Relaxed structures from a DFT study of B on C's site at the Si core of the basal 90° Shockley partial in SiC (P63mc)

They can include metastable forms and reference structures, such as a clean host or a free molecule. Learned potentials proposed many of the starting structures, and made any amorphous part.

The defect in the dipole's cell (BC447Si448, charge +1), relaxed in r2SCAN:
896
Lattice="19.5527 -20.1928 -1.5565 17.7566 20.1928 1.5522 0 0 12.3107" pbc="T T T"
Si 8.975 -2.386 -0.185
C 8.89 -5.503 -0.063
C 17.578 -17.963 -0.011
Si 19.373 -17.339 -0.007
C 19.455 -15.448 -0.009
Si 15.942 -14.79 -0.011
Si 21.245 -14.823 -0.011
C 15.97 -12.902 -0.011
C 21.283 -12.921 -0.012
Si 14.207 -12.271 -0.011
Si 19.513 -12.286 -0.011
Si 24.853 -12.313 -0.019
C 14.204 -10.4 -0.012
C 19.52 -10.395 -0.011
C 24.864 -10.403 -0.013
Si 12.429 -9.787 -0.014
Si 17.743 -9.764 -0.011
Si 23.083 -9.759 -0.012
Si 28.433 -9.766 -0.016
C 12.411 -7.915 -0.019
C 17.72 -7.872 -0.01
C 23.073 -7.848 -0.009
C 28.441 -7.839 -0.01
Si 8.883 -7.351 -0.035
Si 14.171 -7.281 -0.012
Si 19.489 -7.242 -0.009
Si 24.856 -7.205 -0.01
Si 30.236 -7.214 -0.014
C 14.13 -5.405 -0.009
C 19.435 -5.351 -0.007
C 24.823 -5.291 -0.003
C 30.264 -5.311 -0.014
Si 10.644 -4.886 -0.019
Si 5.409 -4.811 -0.021
Si 15.874 -4.748 -0.006
Si 21.199 -4.71 -0.008
Si 32.077 -4.693 -0.011
Si 26.615 -4.628 0.019
C 10.654 -3.056 -0.009
C 5.491 -2.926 -0.019
C 15.775 -2.857 0.001
C 21.085 -2.812 -0.009
C 32.187 -2.785 -0.001
Si 13.989 -2.254 0.004
Si 3.791 -2.238 0.011
Si 19.265 -2.2 -0.004
Si 24.648 -2.136 0.018
Si 30.394 -2.11 -0.012
C 13.787 -0.366 0.028
C 19.06 -0.313 -0.001
C 36.004 -0.303 -0.002
C 26.531 -2.685 0.09
C 4.054 -0.345 0.072
Si 5.933 0.243 0.123
Si 11.992 0.229 0.071
Si 27.199 0.549 0.321
Si 9.407 0.204 1.202
C 8.072 -3.027 1.362
Si 25.055 0.538 1.434
C 8.969 2.094 1.413
C 20.231 -17.979 1.534
C 22.12 -15.466 1.53
C 16.805 -15.43 1.528
Si 23.921 -14.852 1.522
Si 18.587 -14.805 1.528
C 13.325 -12.881 1.528
C 18.623 -12.911 1.527
C 23.953 -12.941 1.522
Si 16.858 -12.278 1.527
Si 22.179 -12.296 1.526
C 11.549 -10.409 1.526
C 16.859 -10.397 1.527
C 22.19 -10.395 1.528
C 27.539 -10.412 1.522
Si 9.773 -9.804 1.523
Si 15.085 -9.774 1.527
Si 20.409 -9.762 1.528
Si 25.761 -9.758 1.524
C 9.765 -7.942 1.511
C 15.062 -7.892 1.526
C 20.39 -7.862 1.53
C 25.761 -7.834 1.529
Si 11.529 -7.323 1.526
Si 16.824 -7.256 1.529
Si 22.166 -7.229 1.53
Si 27.55 -7.192 1.53
C 6.257 -5.455 1.516
C 11.509 -5.463 1.529
C 16.772 -5.37 1.532
C 22.116 -5.332 1.532
C 27.556 -5.268 1.541
Si 8.03 -4.876 1.457
Si 13.242 -4.786 1.53
Si 18.526 -4.727 1.533
Si 23.889 -4.683 1.532
Si 29.389 -4.663 1.528
C 2.889 -2.87 1.542
C 13.168 -2.896 1.542
C 18.413 -2.833 1.536
C 23.769 -2.783 1.539
Si 6.373 -2.358 1.526
Si 11.396 -2.31 1.526
Si 16.61 -2.217 1.542
Si 21.936 -2.182 1.535
Si 33.124 -2.182 1.531
C 21.7 -0.294 1.532
C 33.356 -0.282 1.514
Si 19.893 0.33 1.541
Si 35.166 0.34 1.532
Si 29.942 0.412 1.513
C 19.728 2.221 1.543
Si 5.184 2.797 1.545
Si 10.754 2.757 1.515
Si 16.154 2.822 1.546
Si 21.467 2.871 1.542
Si 31.864 2.904 1.543
C 5.249 4.696 1.536
C 10.689 4.658 1.531
C 16.07 4.712 1.543
C 21.398 4.751 1.545
C 31.922 4.785 1.543
Si 7.057 5.306 1.509
Si 12.47 5.315 1.539
Si 17.838 5.357 1.543
Si 28.428 5.463 1.546
C 7.077 7.227 1.527
C 12.445 7.224 1.541
C 17.799 7.251 1.543
C 23.12 7.284 1.546
C 28.426 7.324 1.542
Si 10.655 7.851 1.537
Si 16.013 7.87 1.543
Si 21.341 7.89 1.544
Si 26.652 7.92 1.547
C 10.658 9.768 1.542
C 16.008 9.764 1.544
C 21.329 9.766 1.542
C 26.644 9.778 1.538
Si 14.229 10.401 1.543
Si 19.557 10.398 1.543
Si 24.867 10.386 1.539
C 14.251 12.308 1.546
C 19.572 12.288 1.544
C 24.866 12.251 1.535
Si 16.039 12.929 1.546
Si 21.347 12.9 1.542
C 16.095 14.825 1.549
C 21.39 14.781 1.543
Si 17.891 15.449 1.549
C 29.459 -2.761 1.561
Si 27.658 -2.119 1.583
C 11.157 -0.421 1.593
C 1.343 -0.317 1.552
C 16.396 -0.331 1.56
Si 3.153 0.303 1.568
Si 14.571 0.285 1.584
C 3.353 2.194 1.552
C 14.385 2.177 1.551
C 30.084 2.298 1.558
C 24.919 2.38 1.552
Si 26.667 3 1.594
C 26.667 4.847 1.57
Si 23.145 5.409 1.55
C 18.005 17.348 1.556
Si 16.256 17.992 1.554
C 28.154 -0.244 1.687
C 6.746 -0.522 1.759
C 8.278 -0.527 2.472
Si 8.809 -2.357 2.906
Si 8.882 -7.338 3.045
C 8.879 -5.479 3.02
Si 10.618 -4.83 3.049
Si 24.683 -2.134 3.044
C 30.786 -0.252 3.022
C 24.41 -0.243 3.008
Si 7.943 2.719 2.972
C 7.955 4.64 3.026
C 17.573 -17.963 3.067
Si 19.369 -17.339 3.07
C 19.452 -15.447 3.068
Si 15.951 -14.778 3.068
Si 21.243 -14.822 3.067
C 15.976 -12.896 3.067
C 21.282 -12.92 3.065
Si 14.209 -12.273 3.068
Si 19.512 -12.286 3.067
Si 24.856 -12.313 3.058
C 14.206 -10.402 3.066
C 19.519 -10.395 3.067
C 24.866 -10.401 3.064
Si 12.432 -9.792 3.064
Si 17.742 -9.765 3.067
Si 23.085 -9.758 3.066
Si 28.433 -9.764 3.063
C 12.418 -7.925 3.059
C 17.719 -7.873 3.068
C 23.076 -7.846 3.068
C 28.442 -7.834 3.072
Si 14.173 -7.282 3.063
Si 19.488 -7.242 3.069
Si 24.859 -7.204 3.067
Si 30.236 -7.213 3.074
C 14.133 -5.406 3.064
C 19.434 -5.352 3.072
C 24.831 -5.29 3.068
C 30.263 -5.294 3.084
Si 5.41 -4.817 3.065
Si 15.873 -4.746 3.071
Si 21.198 -4.711 3.071
Si 32.087 -4.703 3.074
Si 26.623 -4.63 3.07
C 5.497 -2.94 3.073
C 10.576 -2.936 3.056
C 15.771 -2.853 3.078
C 21.08 -2.816 3.073
C 32.181 -2.799 3.081
C 26.573 -2.689 3.072
Si 3.786 -2.248 3.081
Si 13.979 -2.247 3.086
Si 19.263 -2.202 3.076
Si 30.401 -2.131 3.077
C 13.701 -0.366 3.14
C 3.972 -0.35 3.111
C 19.055 -0.315 3.076
C 36.002 -0.302 3.079
Si 5.767 0.24 3.147
Si 0.507 0.323 3.095
Si 17.249 0.312 3.087
Si 22.545 0.363 3.053
Si 32.562 0.371 3.058
C 6.069 2.13 3.068
C 11.664 2.119 3.087
C 17.074 2.204 3.083
C 22.358 2.248 3.081
C 32.707 2.259 3.079
C 27.528 2.373 3.142
Si 2.49 2.832 3.094
Si 13.454 2.782 3.09
Si 18.825 2.845 3.08
Si 24.07 2.935 3.103
Si 34.489 2.876 3.078
Si 29.281 3.006 3.089
C 13.379 4.68 3.081
C 18.743 4.73 3.081
C 24.033 4.801 3.098
C 29.299 4.852 3.083
Si 9.759 5.278 3.065
Si 15.157 5.335 3.082
Si 20.499 5.377 3.083
Si 25.783 5.45 3.104
Si 31.072 5.441 3.082
C 9.758 7.205 3.075
C 15.124 7.238 3.082
C 20.464 7.263 3.082
C 25.771 7.312 3.089
Si 7.978 7.86 3.069
Si 13.334 7.859 3.081
Si 18.683 7.88 3.082
Si 23.994 7.907 3.085
Si 29.311 7.924 3.082
C 13.334 9.764 3.083
C 18.673 9.766 3.082
C 23.984 9.771 3.079
Si 11.554 10.413 3.082
Si 16.898 10.399 3.082
Si 22.211 10.393 3.081
C 11.571 12.333 3.087
C 16.919 12.298 3.084
C 22.217 12.271 3.08
Si 13.366 12.947 3.085
Si 18.699 12.918 3.084
Si 23.99 12.87 3.073
C 13.413 14.849 3.087
C 18.754 14.809 3.087
Si 20.539 15.428 3.085
Si 15.222 15.465 3.088
C 15.336 17.366 3.095
Si 18.912 17.979 3.095
Si 11.821 0.22 3.188
Si 27.858 0.569 3.414
Si 8.341 0.214 4.294
C 8.058 -3.006 4.496
Si 29.994 0.544 4.5
C 8.797 2.081 4.503
C 20.229 -17.977 4.608
Si 22.039 -17.358 4.611
C 22.119 -15.464 4.604
C 16.804 -15.432 4.607
Si 18.586 -14.807 4.607
Si 23.921 -14.85 4.597
C 13.323 -12.886 4.607
C 18.622 -12.912 4.606
C 23.953 -12.939 4.597
Si 16.858 -12.278 4.607
Si 22.179 -12.295 4.603
C 11.55 -10.409 4.603
C 16.859 -10.396 4.607
C 22.19 -10.395 4.605
C 27.539 -10.412 4.599
Si 9.773 -9.805 4.598
Si 15.085 -9.772 4.605
Si 20.41 -9.761 4.606
Si 25.761 -9.757 4.603
C 9.766 -7.944 4.584
C 15.061 -7.89 4.604
C 20.392 -7.86 4.607
C 25.76 -7.832 4.607
Si 11.528 -7.321 4.589
Si 16.823 -7.255 4.607
Si 22.17 -7.225 4.607
Si 27.545 -7.185 4.612
C 6.258 -5.461 4.597
C 11.507 -5.457 4.582
C 16.771 -5.371 4.609
C 22.125 -5.326 4.609
C 27.534 -5.247 4.623
Si 8.021 -4.867 4.556
Si 13.248 -4.797 4.604
Si 18.524 -4.727 4.61
Si 23.904 -4.675 4.607
Si 29.342 -4.617 4.609
C 2.893 -2.865 4.622
C 13.182 -2.917 4.614
C 18.41 -2.834 4.614
C 23.812 -2.767 4.601
C 29.337 -2.635 4.606
Si 11.415 -2.364 4.626
Si 6.377 -2.299 4.609
Si 16.61 -2.218 4.617
Si 21.951 -2.18 4.605
Si 33.128 -2.182 4.61
C 1.359 -0.317 4.643
C 16.408 -0.331 4.625
C 21.706 -0.295 4.588
C 33.354 -0.284 4.606
Si 14.596 0.287 4.641
Si 19.893 0.33 4.607
Si 35.162 0.34 4.617
Si 25.117 0.395 4.595
C 3.367 2.188 4.635
C 14.4 2.18 4.623
C 19.724 2.22 4.618
C 24.96 2.287 4.63
C 30.135 2.388 4.621
Si 10.684 2.684 4.599
Si 5.204 2.782 4.628
Si 16.162 2.825 4.621
Si 21.462 2.87 4.618
Si 31.895 2.942 4.62
C 10.656 4.618 4.61
C 5.256 4.686 4.616
C 16.074 4.714 4.62
C 21.396 4.752 4.621
C 26.664 4.834 4.645
C 31.938 4.809 4.619
Si 7.065 5.293 4.588
Si 12.453 5.295 4.616
Si 17.84 5.358 4.62
Si 23.14 5.419 4.627
Si 28.426 5.455 4.63
C 7.08 7.22 4.604
C 12.436 7.214 4.618
C 17.801 7.252 4.621
C 23.117 7.29 4.623
C 28.426 7.319 4.622
Si 10.652 7.852 4.615
Si 16.014 7.87 4.62
Si 21.339 7.893 4.621
Si 26.652 7.919 4.625
C 10.657 9.768 4.619
C 16.008 9.765 4.621
C 21.328 9.768 4.62
C 26.644 9.776 4.615
Si 14.23 10.402 4.621
Si 19.557 10.398 4.621
Si 24.868 10.388 4.617
C 14.253 12.31 4.623
C 19.572 12.287 4.622
C 24.867 12.256 4.612
Si 16.041 12.929 4.623
Si 21.346 12.899 4.62
C 16.097 14.825 4.626
C 21.389 14.779 4.621
Si 17.893 15.45 4.627
C 18.007 17.35 4.634
Si 16.258 17.992 4.632
Si 27.391 -2.086 4.664
C 6.594 -0.403 4.688
Si 3.181 0.298 4.668
Si 26.667 2.98 4.67
C 11.026 -0.534 4.837
C 26.899 -0.236 4.767
C 9.484 -0.555 5.513
Si 8.975 -2.386 5.971
C 17.578 -17.963 6.143
Si 19.373 -17.339 6.147
C 19.455 -15.448 6.146
Si 15.942 -14.79 6.145
Si 21.245 -14.823 6.145
C 15.97 -12.902 6.144
C 21.283 -12.921 6.142
Si 14.207 -12.271 6.144
Si 19.513 -12.286 6.144
Si 24.854 -12.311 6.136
C 14.204 -10.4 6.143
C 19.52 -10.395 6.144
C 24.865 -10.4 6.141
Si 12.429 -9.787 6.141
Si 17.743 -9.764 6.145
Si 23.084 -9.757 6.143
Si 28.433 -9.765 6.14
C 12.411 -7.915 6.136
C 17.72 -7.872 6.145
C 23.075 -7.846 6.146
C 28.442 -7.834 6.146
Si 8.883 -7.351 6.12
Si 14.171 -7.281 6.143
Si 19.489 -7.242 6.146
Si 24.858 -7.203 6.148
Si 30.236 -7.213 6.138
C 8.89 -5.503 6.092
C 14.13 -5.405 6.147
C 19.435 -5.351 6.148
C 30.262 -5.294 6.133
Si 10.644 -4.886 6.136
Si 5.409 -4.811 6.134
Si 15.874 -4.748 6.149
Si 21.199 -4.71 6.147
Si 32.082 -4.696 6.144
C 10.654 -3.056 6.147
C 5.491 -2.926 6.137
C 21.083 -2.812 6.143
C 32.166 -2.785 6.138
Si 19.264 -2.2 6.15
Si 30.375 -2.124 6.123
C 24.265 -0.261 6.109
C 30.645 -0.223 6.081
Si 22.496 0.358 6.136
Si 32.509 0.374 6.129
C 11.691 2.12 6.142
Si 7.954 2.722 6.091
C 7.958 4.643 6.126
Si 9.76 5.281 6.145
Si 7.978 7.861 6.146
C 24.829 -5.288 6.152
Si 26.621 -4.627 6.185
C 15.774 -2.857 6.157
C 26.567 -2.686 6.238
Si 13.989 -2.254 6.159
Si 3.792 -2.238 6.167
Si 24.652 -2.132 6.168
C 13.787 -0.366 6.184
C 4.055 -0.346 6.227
C 19.059 -0.313 6.154
C 36.005 -0.303 6.151
Si 11.992 0.229 6.227
Si 0.5 0.325 6.169
Si 17.241 0.311 6.167
C 6.099 2.14 6.184
C 17.071 2.203 6.163
C 22.351 2.248 6.154
C 32.698 2.259 6.156
C 27.517 2.355 6.219
Si 13.466 2.794 6.154
Si 18.825 2.843 6.16
Si 24.067 2.938 6.153
Si 34.486 2.873 6.159
Si 29.271 2.961 6.175
C 13.383 4.687 6.156
C 18.743 4.729 6.159
C 24.031 4.802 6.159
C 29.294 4.825 6.167
Si 15.16 5.338 6.157
Si 20.499 5.376 6.16
Si 25.783 5.447 6.178
Si 31.066 5.432 6.16
C 9.759 7.208 6.152
C 15.125 7.239 6.158
C 20.464 7.263 6.16
C 25.771 7.31 6.166
Si 13.334 7.858 6.156
Si 18.683 7.88 6.16
Si 23.994 7.907 6.162
Si 29.311 7.925 6.159
C 13.335 9.763 6.158
C 18.673 9.765 6.16
C 23.984 9.771 6.157
Si 11.555 10.41 6.158
Si 16.898 10.399 6.16
Si 22.211 10.392 6.158
C 11.575 12.327 6.162
C 16.92 12.297 6.162
C 22.217 12.27 6.158
Si 13.369 12.944 6.163
Si 18.7 12.919 6.162
Si 23.991 12.867 6.153
C 13.419 14.847 6.166
C 18.755 14.809 6.164
Si 20.54 15.43 6.163
Si 15.226 15.463 6.166
C 15.336 17.365 6.17
Si 18.916 17.979 6.176
Si 5.934 0.243 6.279
Si 27.196 0.544 6.503
Si 9.407 0.204 7.357
C 8.072 -3.027 7.518
Si 8.03 -4.876 7.612
Si 25.062 0.537 7.585
C 8.969 2.094 7.569
C 20.231 -17.979 7.689
C 22.12 -15.466 7.685
C 16.807 -15.428 7.683
Si 23.921 -14.852 7.677
Si 18.588 -14.804 7.683
C 13.325 -12.882 7.683
C 18.623 -12.91 7.683
C 23.953 -12.941 7.676
Si 16.858 -12.278 7.682
Si 22.179 -12.296 7.681
C 11.549 -10.409 7.681
C 16.86 -10.397 7.682
C 22.19 -10.395 7.682
C 27.539 -10.412 7.677
Si 9.773 -9.804 7.678
Si 15.085 -9.774 7.682
Si 20.409 -9.762 7.683
Si 25.761 -9.758 7.68
C 9.765 -7.942 7.666
C 15.063 -7.892 7.681
C 20.39 -7.862 7.685
C 25.761 -7.834 7.685
Si 11.529 -7.323 7.681
Si 16.824 -7.256 7.684
Si 22.166 -7.229 7.685
Si 27.55 -7.192 7.692
C 6.257 -5.455 7.671
C 11.509 -5.463 7.684
C 16.772 -5.37 7.687
C 22.116 -5.332 7.686
C 27.556 -5.269 7.702
Si 13.242 -4.786 7.685
Si 18.526 -4.727 7.688
Si 23.889 -4.682 7.689
Si 29.39 -4.664 7.691
C 2.889 -2.87 7.697
C 13.168 -2.896 7.697
C 18.413 -2.832 7.691
C 23.767 -2.783 7.685
C 29.46 -2.763 7.659
Si 6.373 -2.358 7.682
Si 11.396 -2.31 7.682
Si 16.61 -2.217 7.698
Si 21.936 -2.181 7.686
Si 33.124 -2.182 7.683
C 11.157 -0.421 7.748
C 1.343 -0.317 7.707
C 16.396 -0.331 7.715
C 21.698 -0.294 7.684
C 33.355 -0.281 7.662
Si 3.153 0.303 7.724
Si 14.572 0.285 7.739
Si 19.893 0.33 7.694
Si 35.165 0.34 7.685
Si 29.94 0.412 7.669
C 3.353 2.194 7.707
C 14.385 2.177 7.706
C 19.727 2.221 7.697
C 30.085 2.298 7.706
C 24.919 2.382 7.708
Si 5.184 2.797 7.7
Si 10.754 2.757 7.671
Si 16.155 2.822 7.701
Si 21.466 2.87 7.696
Si 31.863 2.904 7.698
C 5.249 4.696 7.691
C 10.689 4.658 7.686
C 16.07 4.712 7.698
C 21.397 4.751 7.7
C 26.667 4.846 7.726
C 31.922 4.784 7.698
Si 7.057 5.307 7.664
Si 12.47 5.315 7.695
Si 17.838 5.356 7.698
Si 23.145 5.409 7.704
Si 28.428 5.463 7.703
C 7.077 7.228 7.682
C 12.445 7.225 7.696
C 17.8 7.251 7.698
C 23.119 7.285 7.701
C 28.427 7.323 7.698
Si 10.654 7.851 7.693
Si 16.013 7.87 7.698
Si 21.341 7.89 7.699
Si 26.652 7.92 7.702
C 10.658 9.768 7.696
C 16.008 9.764 7.699
C 21.329 9.766 7.697
C 26.644 9.778 7.693
Si 14.229 10.4 7.699
Si 19.558 10.397 7.699
Si 24.867 10.386 7.695
C 14.253 12.307 7.701
C 19.573 12.287 7.7
C 24.866 12.251 7.69
Si 16.041 12.928 7.701
Si 21.347 12.9 7.697
C 16.097 14.824 7.704
C 21.39 14.781 7.699
Si 17.893 15.449 7.705
C 18.007 17.347 7.71
Si 16.259 17.991 7.707
Si 27.662 -2.118 7.763
Si 26.668 2.997 7.752
C 6.746 -0.523 7.914
C 28.163 -0.247 7.861
C 8.278 -0.527 8.627
Si 8.809 -2.357 9.061
Si 7.943 2.719 9.127
C 17.575 -17.962 9.222
Si 19.37 -17.338 9.225
C 19.453 -15.447 9.223
Si 15.952 -14.778 9.223
Si 21.243 -14.821 9.222
C 15.976 -12.896 9.223
C 21.282 -12.92 9.22
Si 14.21 -12.273 9.223
Si 19.513 -12.286 9.222
Si 24.855 -12.315 9.213
C 14.206 -10.403 9.222
C 19.52 -10.395 9.222
C 24.865 -10.404 9.218
Si 12.432 -9.792 9.219
Si 17.742 -9.765 9.222
Si 23.084 -9.759 9.221
Si 28.433 -9.765 9.219
C 12.418 -7.925 9.215
C 17.719 -7.873 9.223
C 23.073 -7.848 9.223
C 28.441 -7.839 9.228
Si 8.882 -7.338 9.2
Si 14.173 -7.282 9.219
Si 19.488 -7.243 9.224
Si 24.856 -7.206 9.225
Si 30.237 -7.215 9.226
C 8.879 -5.479 9.175
C 14.133 -5.406 9.22
C 19.433 -5.352 9.226
C 24.825 -5.294 9.224
C 30.267 -5.314 9.23
Si 5.41 -4.817 9.22
Si 10.618 -4.83 9.205
Si 15.873 -4.746 9.226
Si 21.198 -4.711 9.226
Si 32.081 -4.699 9.228
Si 26.617 -4.629 9.235
C 5.496 -2.94 9.228
C 10.576 -2.936 9.212
C 15.771 -2.853 9.234
C 21.081 -2.815 9.227
C 32.201 -2.797 9.22
C 26.535 -2.69 9.219
Si 3.786 -2.248 9.236
Si 13.98 -2.247 9.241
Si 19.264 -2.201 9.231
Si 24.674 -2.134 9.194
Si 30.42 -2.113 9.211
C 19.056 -0.315 9.231
C 36 -0.301 9.232
C 24.398 -0.241 9.158
C 30.809 -0.226 9.157
Si 0.506 0.323 9.25
Si 17.249 0.312 9.243
Si 22.544 0.363 9.205
Si 32.569 0.382 9.21
C 6.068 2.13 9.223
C 11.664 2.119 9.242
C 17.074 2.204 9.238
C 22.355 2.249 9.235
C 32.713 2.267 9.232
Si 2.489 2.832 9.249
Si 13.454 2.782 9.245
Si 18.825 2.845 9.235
Si 34.492 2.88 9.233
Si 29.283 2.998 9.245
C 7.955 4.64 9.181
C 13.379 4.68 9.236
C 18.743 4.73 9.236
C 29.3 4.847 9.238
Si 9.759 5.278 9.22
Si 15.157 5.335 9.238
Si 20.499 5.377 9.237
Si 31.072 5.44 9.237
C 9.758 7.205 9.23
C 15.124 7.237 9.237
C 20.464 7.263 9.238
C 25.771 7.312 9.244
Si 7.978 7.86 9.224
Si 13.334 7.858 9.237
Si 18.683 7.88 9.237
Si 23.994 7.907 9.24
Si 29.311 7.923 9.237
C 13.334 9.764 9.238
C 18.673 9.766 9.237
C 23.984 9.771 9.235
Si 11.554 10.413 9.235
Si 16.898 10.399 9.238
Si 22.211 10.393 9.236
C 11.571 12.332 9.236
C 16.919 12.298 9.24
C 22.217 12.271 9.236
Si 13.366 12.947 9.239
Si 18.699 12.918 9.239
Si 23.99 12.87 9.229
C 13.413 14.85 9.24
C 18.754 14.809 9.242
Si 20.539 15.428 9.24
Si 15.222 15.465 9.242
C 15.335 17.367 9.24
C 13.702 -0.366 9.296
C 3.972 -0.35 9.266
Si 5.767 0.24 9.302
Si 11.821 0.22 9.343
C 27.531 2.367 9.298
Si 24.066 2.939 9.255
C 24.031 4.804 9.252
Si 25.782 5.45 9.259
Si 18.912 17.979 9.251
Si 27.855 0.557 9.581
Si 8.34 0.214 10.449
C 9.766 -7.944 10.739
Si 11.528 -7.321 10.744
C 11.507 -5.457 10.737
Si 8.021 -4.867 10.711
C 8.058 -3.006 10.651
C 21.707 -0.294 10.744
Si 25.098 0.409 10.744
Si 30.007 0.518 10.662
C 8.797 2.081 10.658
Si 7.064 5.293 10.743
C 20.229 -17.977 10.764
Si 22.039 -17.358 10.767
C 22.119 -15.464 10.759
C 16.806 -15.43 10.762
Si 18.587 -14.806 10.763
Si 23.92 -14.85 10.752
C 13.323 -12.887 10.762
C 18.623 -12.911 10.761
C 23.953 -12.94 10.752
Si 16.858 -12.278 10.762
Si 22.179 -12.296 10.758
C 11.55 -10.409 10.758
C 16.859 -10.396 10.762
C 22.19 -10.396 10.76
C 27.538 -10.414 10.755
Si 9.773 -9.805 10.753
Si 15.085 -9.772 10.76
Si 20.409 -9.761 10.761
Si 25.758 -9.761 10.758
C 15.062 -7.89 10.76
C 20.391 -7.86 10.763
C 25.753 -7.843 10.763
Si 16.823 -7.255 10.762
Si 22.168 -7.226 10.763
Si 27.536 -7.191 10.767
C 6.258 -5.461 10.753
C 16.771 -5.37 10.765
C 22.122 -5.327 10.764
C 27.516 -5.278 10.778
Si 13.248 -4.797 10.759
Si 18.525 -4.727 10.766
Si 23.9 -4.676 10.763
Si 29.33 -4.619 10.761
C 2.891 -2.865 10.777
C 13.183 -2.917 10.769
C 18.412 -2.833 10.769
C 23.806 -2.766 10.757
B 29.302 -2.599 10.755
Si 11.415 -2.364 10.782
Si 6.377 -2.299 10.764
Si 16.611 -2.218 10.773
Si 21.951 -2.18 10.761
Si 33.125 -2.18 10.765
Si 27.359 -2.066 10.818
C 6.594 -0.403 10.844
C 1.357 -0.317 10.798
C 16.409 -0.331 10.78
C 33.356 -0.279 10.762
Si 3.18 0.298 10.824
Si 14.597 0.287 10.796
Si 19.894 0.33 10.763
Si 35.162 0.34 10.772
C 3.367 2.188 10.791
C 14.4 2.18 10.779
C 19.724 2.22 10.774
C 24.951 2.297 10.783
C 30.136 2.375 10.777
Si 10.684 2.684 10.754
Si 5.203 2.782 10.784
Si 16.162 2.825 10.777
Si 21.461 2.87 10.773
Si 31.895 2.939 10.775
Si 26.665 2.979 10.82
C 10.656 4.618 10.766
C 5.256 4.686 10.771
C 16.074 4.713 10.775
C 21.395 4.752 10.776
C 26.664 4.834 10.8
C 31.939 4.808 10.775
Si 12.453 5.295 10.772
Si 17.84 5.358 10.775
Si 23.139 5.42 10.781
Si 28.427 5.452 10.785
C 7.08 7.219 10.759
C 12.437 7.213 10.773
C 17.801 7.252 10.776
C 23.116 7.291 10.779
C 28.426 7.317 10.778
Si 10.653 7.852 10.77
Si 16.014 7.871 10.775
Si 21.339 7.893 10.777
Si 26.652 7.919 10.78
C 10.658 9.768 10.773
C 16.008 9.765 10.776
C 21.328 9.768 10.775
C 26.644 9.776 10.771
Si 14.229 10.403 10.776
Si 19.556 10.398 10.776
Si 24.868 10.387 10.772
C 14.251 12.311 10.778
C 19.571 12.287 10.778
C 24.867 12.256 10.767
Si 16.039 12.93 10.779
Si 21.346 12.899 10.775
C 16.095 14.826 10.781
C 21.389 14.78 10.777
Si 17.891 15.451 10.782
C 18.005 17.35 10.788
Si 16.254 17.992 10.786
C 26.853 -0.214 10.915
C 11.026 -0.534 10.992
C 9.484 -0.555 11.668
Si 7.954 2.722 12.246
C 24.265 -0.258 12.267
C 30.678 -0.201 12.259
Si 0.499 0.324 12.325
Si 17.242 0.312 12.322
Si 22.494 0.361 12.294
Si 32.518 0.383 12.29
C 6.099 2.14 12.339
C 11.691 2.12 12.298
C 17.071 2.203 12.319
C 22.349 2.25 12.31
C 32.704 2.265 12.313
Si 13.466 2.794 12.309
Si 18.825 2.843 12.315
Si 24.065 2.942 12.306
Si 34.488 2.876 12.314
Si 29.275 2.957 12.328
C 7.958 4.643 12.281
C 13.384 4.687 12.311
C 18.743 4.729 12.315
C 24.03 4.804 12.316
C 29.295 4.823 12.322
Si 9.76 5.281 12.3
Si 15.16 5.338 12.312
Si 20.499 5.376 12.316
Si 25.783 5.448 12.332
Si 31.066 5.431 12.315
C 9.759 7.208 12.307
C 15.125 7.239 12.313
C 20.464 7.263 12.316
C 25.771 7.311 12.321
Si 7.978 7.86 12.302
Si 13.334 7.858 12.311
Si 18.682 7.88 12.315
Si 23.994 7.907 12.317
Si 29.312 7.924 12.314
C 13.335 9.763 12.313
C 18.673 9.766 12.315
C 23.984 9.771 12.312
Si 11.555 10.411 12.314
Si 16.898 10.4 12.316
Si 22.211 10.392 12.314
C 11.575 12.326 12.318
C 16.918 12.298 12.317
C 22.217 12.27 12.313
Si 13.366 12.947 12.318
Si 18.699 12.919 12.317
Si 23.991 12.867 12.308
C 13.416 14.849 12.322
C 18.753 14.81 12.32
Si 20.539 15.43 12.319
Si 15.222 15.466 12.321
C 15.336 17.367 12.325
Si 18.913 17.979 12.331
C 27.516 2.359 12.373
